Relaxed structures: Pm-3n W(110) on Pm-3m SrZrO3(110)

2 cells of W(110) on 3 of SrZrO3(110), with [1-10] along [1-11]; the film is strained by +0.7% and +0.7% in the plane and −0.4% along its normal. The learned potential PET-MAD placed the film on the substrate, for up to three pairs of terminations. DFT then relaxed up to 6 Å on each side of the interface, with the rest of the substrate held and the rest of the film rigid, and the same atoms of each slab alone.

The strained slab of Pm-3n W(110) alone (W64), relaxed in r2SCAN+rVV10:
64
Lattice="4.1398 5.8546 0 -8.2797 5.8546 0 0 0 25.92" pbc="T T F"
W 2.125 4.733 6.516
W 0.729 7.15 6.516
W -2.015 7.66 6.516
W -3.411 10.077 6.516
W -0.61 0.866 7.136
W -4.75 3.793 7.136
W -0.675 5.163 7.136
W -4.815 8.09 7.136
W -2.208 2.996 8.05
W 0.923 3.033 8.05
W -6.348 5.923 8.05
W -3.217 5.96 8.05
W 1.427 5.942 8.997
W -0.643 7.405 8.997
W -2.713 8.869 8.997
W -4.783 10.332 8.997
W -0.13 1.542 9.807
W -4.27 4.47 9.807
W -1.154 4.486 9.808
W -5.294 7.413 9.808
W -2.71 2.286 10.729
W 1.426 3.742 10.729
W -6.85 5.213 10.729
W -2.714 6.669 10.729
W -0.126 5.94 11.619
W 2.98 5.944 11.618
W -4.266 8.867 11.619
W -1.16 8.871 11.618
W -0.64 3.016 12.503
W -2.715 4.475 12.506
W -4.78 5.943 12.503
W -6.855 7.402 12.506
W 1.946 4.477 13.389
W -2.194 7.405 13.389
W 0.91 7.408 13.389
W -3.23 10.335 13.389
W -0.642 0.82 14.28
W -4.782 3.747 14.28
W -0.644 5.21 14.278
W -4.784 8.138 14.278
W -2.199 3.006 15.172
W 0.915 3.021 15.171
W -6.339 5.933 15.172
W -3.225 5.948 15.171
W 1.431 5.941 16.044
W -0.64 7.402 16.047
W -2.709 8.868 16.044
W -4.78 10.329 16.047
W -0.146 1.514 16.915
W -4.286 4.441 16.915
W -1.135 4.513 16.914
W -5.275 7.441 16.914
W -2.734 2.242 17.9
W 1.454 3.787 17.897
W -6.874 5.17 17.9
W -2.686 6.714 17.897
W 2.943 5.881 18.664
W -0.089 5.997 18.667
W -1.197 8.809 18.664
W -4.229 8.924 18.667
W -0.633 3.006 19.357
W -2.7 4.472 19.352
W -4.773 5.933 19.357
W -6.839 7.399 19.352

The interface (O63Sr21W64Zr21), relaxed in r2SCAN+rVV10:
169
Lattice="4.1398 5.8546 0 -8.2797 5.8546 0 0 0 48" pbc="T T F"
O -6.205 4.827 6.928
O -2.065 4.827 6.928
O 2.075 4.827 6.928
O 0.002 2.68 7.637
O -4.138 8.534 7.637
O 0.002 8.535 7.637
Sr 0.002 0.119 7.785
Zr -2.068 3.133 7.84
Zr 2.072 3.133 7.84
Sr -4.138 5.974 7.785
Sr 0.002 5.974 7.785
Zr -2.068 8.988 7.84
O -6.208 7.019 8.999
O -2.068 7.019 8.999
O 2.071 7.019 8.999
O -2.071 4.005 9.6
O 2.069 4.005 9.6
O -2.071 9.86 9.6
O -4.139 5.761 10.718
O 0 5.761 10.718
Zr -6.21 5.888 10.677
Zr -2.07 5.888 10.677
Zr 2.07 5.888 10.677
O -4.139 11.615 10.718
Sr -4.14 3.079 10.883
Sr 0 3.079 10.883
Sr -4.14 8.934 10.883
O -2.07 1.464 12.193
O -6.21 4.391 12.193
O -2.07 4.391 12.193
O 2.07 4.391 12.193
O -6.21 7.318 12.193
O -2.07 7.318 12.193
Sr 0 0 13.657
O -4.14 2.927 13.657
Zr -2.07 2.927 13.657
O 0 2.927 13.657
Zr 2.07 2.927 13.657
Sr -4.14 5.855 13.657
Sr 0 5.855 13.657
O -4.14 8.782 13.657
Zr -2.07 8.782 13.657
O -2.07 1.464 15.12
O -6.21 4.391 15.12
O -2.07 4.391 15.12
O 2.07 4.391 15.12
O -6.21 7.318 15.12
O -2.07 7.318 15.12
O 0 0 16.584
Sr -4.14 2.927 16.584
Sr 0 2.927 16.584
Zr -6.21 5.855 16.584
O -4.14 5.855 16.584
Zr -2.07 5.855 16.584
O 0 5.855 16.584
Zr 2.07 5.855 16.584
Sr -4.14 8.782 16.584
O -2.07 1.464 18.048
O -6.21 4.391 18.048
O -2.07 4.391 18.048
O 2.07 4.391 18.048
O -6.21 7.318 18.048
O -2.07 7.318 18.048
Sr 0 0 19.511
O -4.14 2.927 19.511
Zr -2.07 2.927 19.511
O 0 2.927 19.511
Zr 2.07 2.927 19.511
Sr -4.14 5.855 19.511
Sr 0 5.855 19.511
O -4.14 8.782 19.511
Zr -2.07 8.782 19.511
O -2.07 1.464 20.975
O -6.21 4.391 20.975
O -2.07 4.391 20.975
O 2.07 4.391 20.975
O -6.21 7.318 20.975
O -2.07 7.318 20.975
O 0.001 5.959 22.098
Sr 0.023 2.929 22.325
Sr -4.187 8.847 22.314
O -0.049 0.088 22.423
Zr -6.21 5.836 22.432
Zr 1.987 5.857 22.446
Sr -0.078 8.742 22.402
Zr -1.989 5.799 22.474
O -4.103 5.83 22.556
O -2.306 9.984 23.584
O 1.933 4.096 23.669
O -1.584 4.246 23.808
O -6.245 7.081 24.077
O -1.822 7.123 24.144
O 1.819 7.141 24.099
O -4.134 3.442 25.034
Sr -4.181 11.503 24.999
Sr -4.097 6.09 25.142
O -4.152 8.651 25.109
Zr -6.181 8.751 25.343
Zr -2.079 8.836 25.284
Zr -2.118 2.925 25.37
O -0.004 2.526 25.495
Sr -0.143 5.742 25.696
O 2.113 4.739 26.238
O -6.081 4.882 26.186
O -2.366 4.86 26.538
W -4.179 3.895 27.203
W -0.05 1.702 27.377
W -6.68 5.362 28.007
W -2.616 2.047 28.17
W 2.202 4.761 28.187
W -1.795 7.668 28.285
W -2.251 4.896 28.801
W -4.281 6.365 29.089
W -6.284 7.917 29.119
W -0.153 3.464 29.184
W -3.748 9.38 29.647
W 0.354 6.313 29.738
W -0.669 0.492 29.764
W -4.845 3.43 29.792
W -2.257 2.726 30.741
W -6.353 5.667 30.742
W 1.939 4.218 30.823
W -2.246 7.097 30.766
W 0.345 1.953 31.636
W -3.8 4.915 31.6
W -0.692 4.942 31.622
W -4.774 7.915 31.592
W 1.913 6.395 32.505
W -0.164 7.853 32.482
W -2.23 9.325 32.502
W -4.281 10.784 32.502
W -1.701 3.469 33.389
W 1.403 3.472 33.389
W -5.841 6.396 33.389
W -2.737 6.4 33.389
W -0.151 1.275 34.278
W -4.291 4.202 34.278
W -0.149 5.666 34.28
W -4.289 8.594 34.28
W -2.737 2.008 35.167
W -6.877 4.935 35.167
W 2.437 4.932 35.168
W -1.703 7.859 35.168
W -0.154 3.456 36.066
W -2.224 4.926 36.065
W -4.294 6.384 36.066
W -6.364 7.854 36.065
W -0.647 0.571 36.929
W -4.787 3.499 36.929
W 0.353 6.376 36.907
W -3.787 9.303 36.907
W -2.223 2.731 37.775
W 1.907 4.18 37.796
W -6.363 5.658 37.775
W -2.233 7.108 37.796
W -0.683 4.903 38.741
W -4.823 7.83 38.741
W 0.369 1.999 38.862
W -3.771 4.926 38.862
W 1.913 6.364 39.435
W -0.157 7.832 39.437
W -2.227 9.292 39.435
W -4.296 10.759 39.437
W -1.808 3.293 40.255
W -5.948 6.221 40.255
W 1.572 3.686 40.434
W -2.568 6.614 40.434
W -0.24 5.537 41.117
W -4.38 8.464 41.117

The strained slab of Pm-3n W(110) alone (W64), relaxed in r2SCAN+rVV10:
64
Lattice="4.1398 5.8546 0 -8.2797 5.8546 0 0 0 26.88" pbc="T T F"
W -0.163 1.22 6.554
W -4.294 4.147 6.552
W -2.506 2.296 7.303
W -6.648 5.229 7.306
W 2.416 4.804 7.438
W -1.705 7.716 7.436
W -0.09 3.501 8.238
W -2.18 4.988 8.226
W -4.231 6.432 8.239
W -6.317 7.916 8.23
W 0.407 6.426 8.839
W -3.733 9.356 8.842
W -4.777 3.485 8.947
W -0.639 0.558 8.951
W -2.173 2.787 9.905
W 1.967 4.252 9.94
W -6.313 5.714 9.905
W -2.172 7.18 9.937
W 0.403 2.039 10.789
W -3.739 4.967 10.788
W -0.605 5.012 10.763
W -4.744 7.94 10.763
W 1.956 6.443 11.665
W -0.101 7.901 11.665
W -2.185 9.37 11.664
W -4.241 10.827 11.665
W -1.651 3.525 12.552
W 1.454 3.528 12.553
W -5.791 6.452 12.552
W -2.686 6.455 12.553
W -0.101 1.331 13.441
W -4.241 4.258 13.441
W -0.099 5.722 13.443
W -4.239 8.649 13.443
W -2.687 2.064 14.33
W -6.826 4.991 14.33
W 2.487 4.988 14.331
W -1.653 7.915 14.331
W -0.104 3.512 15.229
W -2.174 4.982 15.228
W -4.244 6.439 15.229
W -6.314 7.909 15.228
W -0.596 0.627 16.092
W -4.736 3.554 16.092
W 0.403 6.432 16.07
W -3.737 9.359 16.07
W -2.173 2.786 16.938
W -6.312 5.714 16.938
W 1.957 4.236 16.959
W -2.182 7.163 16.959
W -0.633 4.959 17.904
W -4.773 7.886 17.904
W 0.419 2.055 18.026
W -3.721 4.982 18.026
W 1.963 6.42 18.598
W -0.106 7.888 18.601
W -2.176 9.347 18.598
W -4.246 10.815 18.601
W -1.758 3.349 19.419
W -5.898 6.276 19.419
W 1.622 3.742 19.598
W -2.518 6.669 19.598
W -0.19 5.593 20.28
W -4.33 8.52 20.28
